Relaxed structures: Fm-3m K2Pt(110) on I-4 Cu2ZnSnS4(100)

3 cells of K2Pt(110) on 2 of Cu2ZnSnS4(100), with [1-10] along [010]; the film is strained by +1.8% and −4.2% in the plane and +1.1% along its normal. The learned potential PET-MAD placed the film on the substrate, for up to three pairs of terminations. DFT then relaxed up to 6 Å on each side of the interface, with the rest of the substrate held and the rest of the film rigid, and the same atoms of each slab alone.

The interface (36 Cu, 54 K, 27 Pt, 72 S, 18 Sn and 18 Zn atoms), relaxed in r2SCAN+rVV10:
225
Lattice="5.3958 0 0 0 21.5378 0 0 0 60.48" pbc="T T F"
S 1.429 9.623 6.702
S 1.429 20.392 6.702
S 3.938 6.584 6.767
S 3.938 17.353 6.767
Sn 2.661 8.156 8.016
Sn 2.661 18.925 8.016
Cu 0.255 10.191 8.409
Cu 0.255 20.959 8.409
Zn 5.148 5.97 8.467
Zn 5.148 16.738 8.467
Cu 2.686 2.675 9.234
Cu 2.686 13.443 9.234
S 1.24 1.166 9.56
S 4.138 4.163 9.612
S 1.24 11.935 9.56
S 4.138 14.932 9.612
S 1.423 6.748 9.71
S 4.058 9.38 9.691
S 1.423 17.517 9.71
S 4.058 20.149 9.691
Cu 2.729 5.372 10.987
Cu 0.019 8.05 10.971
Zn 2.709 10.719 10.985
Cu 2.729 16.141 10.987
Cu 0.019 18.819 10.971
Zn 2.709 21.488 10.985
Sn 0.029 2.676 11.076
Sn 0.029 13.445 11.076
S 4.102 6.687 12.287
S 1.262 9.462 12.325
S 4.102 17.456 12.287
S 1.262 20.231 12.325
S 3.975 1.28 12.45
S 1.463 4.11 12.421
S 3.975 12.049 12.45
S 1.463 14.879 12.421
Cu 0 0 13.713
Cu 2.698 2.692 13.713
Zn 0 5.385 13.713
Sn 2.698 8.077 13.713
Cu 0 10.769 13.713
Cu 2.698 13.461 13.713
Zn 0 16.153 13.713
Sn 2.698 18.846 13.713
S 1.393 1.3 14.984
S 3.968 4.085 15.018
S 1.393 12.069 14.984
S 3.968 14.854 15.018
S 1.305 6.684 15.141
S 4.125 9.469 15.106
S 1.305 17.453 15.141
S 4.125 20.238 15.106
Zn 2.698 0 16.411
Sn 0 2.692 16.411
Cu 2.698 5.385 16.411
Cu 0 8.077 16.411
Zn 2.698 10.769 16.411
Sn 0 13.461 16.411
Cu 2.698 16.153 16.411
Cu 0 18.846 16.411
S 4.091 6.684 17.682
S 1.27 9.469 17.716
S 4.091 17.453 17.682
S 1.27 20.238 17.716
S 4.003 1.3 17.839
S 1.428 4.085 17.804
S 4.003 12.069 17.839
S 1.428 14.854 17.804
Cu 0 0 19.109
Cu 2.698 2.692 19.109
Zn 0 5.385 19.109
Sn 2.698 8.077 19.109
Cu 0 10.769 19.109
Cu 2.698 13.461 19.109
Zn 0 16.153 19.109
Sn 2.698 18.846 19.109
S 1.393 1.3 20.38
S 3.968 4.085 20.414
S 1.393 12.069 20.38
S 3.968 14.854 20.414
S 1.305 6.684 20.537
S 4.125 9.469 20.502
S 1.305 17.453 20.537
S 4.125 20.238 20.502
Zn 2.698 0 21.807
Sn 0 2.692 21.807
Cu 2.698 5.385 21.807
Cu 0 8.077 21.807
Zn 2.698 10.769 21.807
Sn 0 13.461 21.807
Cu 2.698 16.153 21.807
Cu 0 18.846 21.807
S 4.091 6.684 23.077
S 1.27 9.469 23.112
S 4.091 17.453 23.077
S 1.27 20.238 23.112
S 4.003 1.3 23.234
S 1.428 4.085 23.2
S 4.003 12.069 23.234
S 1.428 14.854 23.2
Cu 0 0 24.505
Cu 2.698 2.692 24.505
Zn 0 5.385 24.505
Sn 2.698 8.077 24.505
Cu 0 10.769 24.505
Cu 2.698 13.461 24.505
Zn 0 16.153 24.505
Sn 2.698 18.846 24.505
S 1.409 12.057 25.732
S 1.398 1.314 25.77
S 3.943 4.086 25.798
S 4.005 14.796 25.803
S 1.302 6.685 25.944
S 4.112 9.489 25.864
S 1.286 17.458 25.921
S 4.103 20.276 25.919
Cu 2.553 15.985 27.131
Sn 0.045 2.768 27.18
Cu 5.362 8.125 27.194
Zn 2.674 10.759 27.181
Sn 0.028 13.386 27.213
Cu 0.06 18.934 27.245
Zn 2.629 0 27.259
Cu 2.667 5.292 27.255
S 4.013 17.374 28.194
S 4.037 6.732 28.412
S 1.263 9.504 28.473
S 1.306 20.262 28.65
S 4.108 1.333 28.659
S 1.146 4.335 28.727
S 4.021 11.996 28.651
S 1.539 14.665 28.719
Cu 2.766 2.98 28.85
Zn 0.442 16.599 29.186
Cu 4.794 10.078 29.55
Sn 3.188 19.052 29.829
Sn 2.328 7.757 29.887
Cu 3.121 13.616 29.92
Zn 0.001 6.278 30.212
S 1.317 17.702 30.913
Cu 0.07 19.664 30.904
S 3.776 9.201 31.295
K 3.059 0.786 31.58
K 0.383 2.981 31.598
K 1.434 11.259 31.697
S 4.538 5.746 32.234
Pt 4.045 13.353 32.157
K 1.443 15.054 32.39
Pt 3.081 4.129 32.845
S 5.121 20.51 32.927
K 1.771 7.078 33.065
K 2.359 19.096 33.32
Pt 1.01 0.596 33.844
Pt 2.055 2.705 34.616
K 4.195 11.278 34.656
K 4.324 7.834 35.059
Pt 1.564 9.505 35.119
K 4.443 14.833 35.092
K 4.886 4.224 35.179
Pt 1.902 16.654 35.228
K 3.934 0.489 35.347
K 4.747 18.372 35.299
K 1.72 0.532 37.793
K 1.72 4.121 37.793
Pt 4.418 5.916 37.793
K 1.72 7.711 37.793
K 1.72 11.301 37.793
Pt 4.418 13.095 37.793
K 1.72 14.89 37.793
K 1.72 18.48 37.793
Pt 4.418 20.275 37.793
K 4.418 0.532 40.471
Pt 1.72 2.326 40.471
K 4.418 4.121 40.471
K 4.418 7.711 40.471
Pt 1.72 9.506 40.471
K 4.418 11.301 40.471
K 4.418 14.89 40.471
Pt 1.72 16.685 40.471
K 4.418 18.48 40.471
K 1.72 0.532 43.149
K 1.72 4.121 43.149
Pt 4.418 5.916 43.149
K 1.72 7.711 43.149
K 1.72 11.301 43.149
Pt 4.418 13.095 43.149
K 1.72 14.89 43.149
K 1.72 18.48 43.149
Pt 4.418 20.275 43.149
K 4.418 0.532 45.826
Pt 1.72 2.326 45.826
K 4.418 4.121 45.826
K 4.418 7.711 45.826
Pt 1.72 9.506 45.826
K 4.418 11.301 45.826
K 4.418 14.89 45.826
Pt 1.72 16.685 45.826
K 4.418 18.48 45.826
K 1.72 0.532 48.504
K 1.72 4.121 48.504
Pt 4.418 5.916 48.504
K 1.72 7.711 48.504
K 1.72 11.301 48.504
Pt 4.418 13.095 48.504
K 1.72 14.89 48.504
K 1.72 18.48 48.504
Pt 4.418 20.275 48.504
K 4.418 0.542 51.15
K 4.419 4.113 51.148
K 4.418 7.721 51.15
K 4.419 11.293 51.148
K 4.418 14.9 51.15
K 4.419 18.472 51.148
Pt 1.716 2.327 51.237
Pt 1.716 9.507 51.237
Pt 1.716 16.686 51.237
Pt 4.413 5.918 53.722
Pt 4.413 13.098 53.722
Pt 4.413 20.277 53.722
K 1.723 0.455 53.845
K 1.723 4.212 53.834
K 1.723 7.634 53.845
K 1.723 11.391 53.834
K 1.723 14.813 53.845
K 1.723 18.57 53.834

The strained slab of Fm-3m K2Pt(110) alone (54 K and 27 Pt atoms), relaxed in r2SCAN+rVV10:
81
Lattice="5.3958 0 0 0 21.5378 0 0 0 35.84" pbc="T T F"
K 1.357 4.418 6.511
Pt 4.029 5.792 7.762
K 1.683 15.27 7.843
K 4.459 1.795 7.932
K 1.439 7.624 7.967
K 1.633 11.662 7.978
Pt 4.345 13.343 8.061
Pt 2.85 4.048 9.188
K 1.758 20.338 9.335
Pt 1.658 1.973 10.045
K 0.155 4.84 10.387
K 4.068 7.717 10.52
Pt 1.498 9.525 10.505
Pt 1.732 16.946 10.549
K 4.284 11.357 10.567
K 4.424 14.986 10.63
K 4.435 18.413 10.8
K 4.316 1.642 11.477
K 1.735 0.584 13.25
K 1.735 4.173 13.25
Pt 4.433 5.968 13.25
K 1.735 7.763 13.25
K 1.735 11.353 13.25
Pt 4.433 13.148 13.25
K 1.735 14.943 13.25
K 1.735 18.532 13.25
Pt 4.433 20.327 13.25
K 4.433 0.584 15.928
Pt 1.735 2.379 15.928
K 4.433 4.173 15.928
K 4.433 7.763 15.928
Pt 1.735 9.558 15.928
K 4.433 11.353 15.928
K 4.433 14.943 15.928
Pt 1.735 16.737 15.928
K 4.433 18.532 15.928
K 1.735 0.584 18.605
K 1.735 4.173 18.605
Pt 4.433 5.968 18.605
K 1.735 7.763 18.605
K 1.735 11.353 18.605
Pt 4.433 13.148 18.605
K 1.735 14.943 18.605
K 1.735 18.532 18.605
Pt 4.433 20.327 18.605
K 4.433 0.584 21.283
Pt 1.735 2.379 21.283
K 4.433 4.173 21.283
K 4.433 7.763 21.283
Pt 1.735 9.558 21.283
K 4.433 11.353 21.283
K 4.433 14.943 21.283
Pt 1.735 16.737 21.283
K 4.433 18.532 21.283
K 1.735 0.584 23.961
K 1.735 4.173 23.961
Pt 4.433 5.968 23.961
K 1.735 7.763 23.961
K 1.735 11.353 23.961
Pt 4.433 13.148 23.961
K 1.735 14.943 23.961
K 1.735 18.532 23.961
Pt 4.433 20.327 23.961
K 4.434 0.594 26.607
K 4.434 4.165 26.605
K 4.434 7.773 26.607
K 4.434 11.345 26.605
K 4.434 14.953 26.607
K 4.434 18.524 26.605
Pt 1.731 2.38 26.694
Pt 1.731 9.559 26.694
Pt 1.731 16.738 26.694
Pt 4.428 5.97 29.179
Pt 4.428 13.15 29.179
Pt 4.428 20.329 29.179
K 1.738 0.507 29.301
K 1.738 4.264 29.29
K 1.738 7.686 29.301
K 1.738 11.443 29.29
K 1.738 14.866 29.301
K 1.738 18.622 29.29

The interface (36 Cu, 54 K, 27 Pt, 72 S, 18 Sn and 18 Zn atoms), relaxed in r2SCAN+rVV10:
225
Lattice="5.3958 0 0 0 21.5378 0 0 0 60.48" pbc="T T F"
S 1.843 4.797 6.973
S 1.843 15.566 6.973
S 3.369 6.274 7.077
S 3.369 17.043 7.077
Sn 2.123 8.341 8.187
Sn 2.123 19.11 8.187
Zn 5.387 5.524 8.363
Zn 5.387 16.293 8.363
Cu 2.264 3.329 8.563
Cu 2.264 14.097 8.563
Cu 0.347 10.395 8.953
Cu 0.347 21.164 8.953
S 1.499 1.409 9.495
S 1.499 12.178 9.495
S 4.068 4.079 9.648
S 4.068 14.847 9.648
S 4.008 9.297 9.661
S 4.008 20.066 9.661
S 1.252 6.74 9.871
S 1.252 17.509 9.871
Cu 2.706 5.37 10.966
Zn 2.773 10.751 10.959
Cu 2.706 16.139 10.966
Zn 2.773 21.52 10.959
Sn 0.036 2.68 11.051
Cu 5.345 8.118 11.114
Sn 0.036 13.449 11.051
Cu 5.345 18.887 11.114
S 4.066 6.667 12.318
S 1.294 9.521 12.328
S 4.066 17.436 12.318
S 1.294 20.29 12.328
S 4.011 1.289 12.444
S 1.458 4.083 12.427
S 4.011 12.057 12.444
S 1.458 14.852 12.427
Cu 0 0 13.723
Cu 2.698 2.692 13.723
Zn 0 5.385 13.723
Sn 2.698 8.077 13.723
Cu 0 10.769 13.723
Cu 2.698 13.461 13.723
Zn 0 16.153 13.723
Sn 2.698 18.846 13.723
S 1.393 1.3 14.994
S 3.968 4.085 15.029
S 1.393 12.069 14.994
S 3.968 14.854 15.029
S 4.125 9.469 15.116
S 4.125 20.238 15.116
S 1.305 6.684 15.151
S 1.305 17.453 15.151
Zn 2.698 0 16.421
Sn 0 2.692 16.421
Cu 2.698 5.385 16.421
Cu 0 8.077 16.421
Zn 2.698 10.769 16.421
Sn 0 13.461 16.421
Cu 2.698 16.153 16.421
Cu 0 18.846 16.421
S 4.091 6.684 17.692
S 1.27 9.469 17.726
S 4.091 17.453 17.692
S 1.27 20.238 17.726
S 4.003 1.3 17.849
S 1.428 4.085 17.814
S 4.003 12.069 17.849
S 1.428 14.854 17.814
Cu 0 0 19.119
Cu 2.698 2.692 19.119
Zn 0 5.385 19.119
Sn 2.698 8.077 19.119
Cu 0 10.769 19.119
Cu 2.698 13.461 19.119
Zn 0 16.153 19.119
Sn 2.698 18.846 19.119
S 1.393 1.3 20.39
S 3.968 4.085 20.424
S 1.393 12.069 20.39
S 3.968 14.854 20.424
S 1.305 6.684 20.547
S 4.125 9.469 20.512
S 1.305 17.453 20.547
S 4.125 20.238 20.512
Zn 2.698 0 21.817
Sn 0 2.692 21.817
Cu 2.698 5.385 21.817
Cu 0 8.077 21.817
Zn 2.698 10.769 21.817
Sn 0 13.461 21.817
Cu 2.698 16.153 21.817
Cu 0 18.846 21.817
S 4.091 6.684 23.088
S 1.27 9.469 23.122
S 4.091 17.453 23.088
S 1.27 20.238 23.122
S 4.003 1.3 23.244
S 1.428 4.085 23.21
S 4.003 12.069 23.244
S 1.428 14.854 23.21
Cu 0 0 24.515
Cu 2.698 2.692 24.515
Zn 0 5.385 24.515
Sn 2.698 8.077 24.515
Cu 0 10.769 24.515
Cu 2.698 13.461 24.515
Zn 0 16.153 24.515
Sn 2.698 18.846 24.515
S 1.393 1.295 25.725
S 3.935 4.111 25.795
S 1.386 12.076 25.778
S 3.98 14.83 25.825
S 1.295 6.693 25.948
S 4.101 9.487 25.923
S 1.296 17.468 25.945
S 4.137 20.23 25.908
Sn 0.034 2.744 27.108
Zn 2.58 21.448 27.138
Cu 2.705 5.416 27.246
Cu 5.38 8.078 27.239
Zn 2.629 10.768 27.241
Sn 0.032 13.466 27.24
Cu 2.646 16.114 27.202
Cu 0.014 18.871 27.31
S 4.111 17.359 28.402
S 3.969 1.306 28.514
S 4.068 6.703 28.492
S 1.46 4.072 28.611
S 1.245 9.462 28.556
S 1.411 20.15 28.617
S 3.947 12.12 28.698
S 1.442 14.866 28.686
Cu 4.74 20.799 29.034
Cu 3.357 3.258 29.56
Cu 4.869 10.274 29.583
Cu 3.218 14.064 29.758
Zn 0.082 5.553 29.899
Zn 5.37 16.212 30.015
Sn 2.917 8.334 30.067
Sn 3.249 18.88 30.167
K 1.245 1.388 30.314
S 1.374 6.831 31.299
S 1.264 17.748 31.274
S 4.176 4.159 31.37
K 1.268 12.267 31.493
S 4.462 14.555 31.54
Pt 3.103 16.383 31.607
Pt 3.846 9.934 31.841
Pt 4.014 1.973 32.05
K 0.468 20.535 32.183
K 1.445 3.838 32.64
K 3.965 6.74 33.218
K 1.136 8.982 33.533
K 0.685 16.078 33.724
K 3.444 18.208 34.631
K 3.599 14.158 34.651
Pt 0.954 12.603 34.774
K 3.493 0.214 34.879
Pt 1.203 5.723 34.947
Pt 0.765 19.732 35.006
K 3.905 3.948 35.077
K 3.693 10.893 35.059
K 0.961 0.107 37.511
Pt 3.659 1.902 37.511
K 0.961 3.697 37.511
K 0.961 7.287 37.511
Pt 3.659 9.082 37.511
K 0.961 10.876 37.511
K 0.961 14.466 37.511
Pt 3.659 16.261 37.511
K 0.961 18.056 37.511
K 3.659 0.107 40.189
K 3.659 3.697 40.189
Pt 0.961 5.492 40.189
K 3.659 7.287 40.189
K 3.659 10.876 40.189
Pt 0.961 12.671 40.189
K 3.659 14.466 40.189
K 3.659 18.056 40.189
Pt 0.961 19.851 40.189
K 0.961 0.107 42.867
Pt 3.659 1.902 42.867
K 0.961 3.697 42.867
K 0.961 7.287 42.867
Pt 3.659 9.082 42.867
K 0.961 10.876 42.867
K 0.961 14.466 42.867
Pt 3.659 16.261 42.867
K 0.961 18.056 42.867
K 3.659 0.107 45.545
K 3.659 3.697 45.545
Pt 0.961 5.492 45.545
K 3.659 7.287 45.545
K 3.659 10.876 45.545
Pt 0.961 12.671 45.545
K 3.659 14.466 45.545
K 3.659 18.056 45.545
Pt 0.961 19.851 45.545
K 0.961 0.107 48.223
Pt 3.659 1.902 48.223
K 0.961 3.697 48.223
K 0.961 7.287 48.223
Pt 3.659 9.082 48.223
K 0.961 10.876 48.223
K 0.961 14.466 48.223
Pt 3.659 16.261 48.223
K 0.961 18.056 48.223
K 3.66 0.1 50.867
K 3.659 3.707 50.868
K 3.66 7.279 50.867
K 3.659 10.886 50.868
K 3.66 14.458 50.867
K 3.659 18.066 50.868
Pt 0.957 5.493 50.956
Pt 0.957 12.672 50.956
Pt 0.957 19.851 50.956
Pt 3.654 1.904 53.441
Pt 3.654 9.084 53.441
Pt 3.654 16.263 53.441
K 0.964 0.198 53.552
K 0.963 3.62 53.563
K 0.964 7.377 53.552
K 0.963 10.8 53.563
K 0.964 14.556 53.552
K 0.963 17.979 53.563
